Computed properties of Fr2CuCl5 (P4/mmm)

This crystal was built from Fr2CuF5 (P4/mmm; itself a constructed crystal) by replacing F by Cl.

Method
r2SCAN: meta-GGA DFT (our DFT code), gave the structure
HSE06: hybrid DFT (our DFT code), relaxed for itself
PBEsol: plane-wave DFT (our DFT code), relaxed for itself
PBEsol+SOC: plane-wave DFT (VASP), at the r2SCAN geometry

Computing times, on virtual CPUs of a shared AMD EPYC server
Method | k-points | One run
r2SCAN (our DFT code) | 5×5×8 | 2.1 min on 1 CPU
PBEsol (our DFT code) | 5×5×8 | 82 s on 1 CPU
PBEsol+SOC (VASP) | 5×5×8 | not given
MVS (VASP) | 5×5×8 | not given
HSE06 (our DFT code) | 4×4×7 | 92 s on 8 CPUs
One run is the wall time to compute the 8-atom cell from scratch, at fixed geometry with those k-points, plus any analysis of its bands, orbitals and charges, which differs between methods.

r2SCAN tends to overstate a metal's moments. HSE06 tends to make a metal's bands too wide and its moments too large, so a GGA is often nearer to measurement. The density of states is a broadened average over interpolated bands, and can be 20% or more from the value at the Fermi level itself. The spins were started parallel, and another order may lie lower.

Structure
The crystal is tetragonal (P4/mmm). Its primitive cell in extended XYZ format, in Å:
8
Lattice="7.3243 0 0 0 7.3243 0 0 0 5.1543" pbc="T T T"
Cl 0 0 2.577
Cl 1.616 1.616 0
Cl 5.708 5.708 0
Cl 5.708 1.616 0
Cl 1.616 5.708 0
Cu 0 0 0
Fr 0 3.662 2.577
Fr 3.662 0 2.577

Properties
Property | r2SCAN | HSE06 | PBEsol | PBEsol+SOC
Formation energy (eV/atom) | −1.418 | −1.218 | −1.229 | n/a
Spin moment per atom (μB) | 0.15 | 0.14 | 0.09 | 0.09
Volume per atom (Å³) | 34.56 | 35.60 | 32.66 | n/a
Bulk modulus (GPa) | n/a | 11 | 12 | n/a
Density of states at E_F (states/eV per atom) | 0.37 | 0.31 | 0.50 | 0.52
Shear modulus (GPa) | n/a | 6 | 7 | n/a
Debye temperature from elasticity (K) | n/a | 124 | 128 | n/a
Highest phonon at Γ (cm⁻¹) | 291 | 299 | 303 | n/a

It has no band gap in r2SCAN, and the states at the Fermi level are mainly Cl p and Cu d. It has none in HSE06 either.

Stability
At 0 K, r2SCAN finds no imaginary vibration at the zone centre.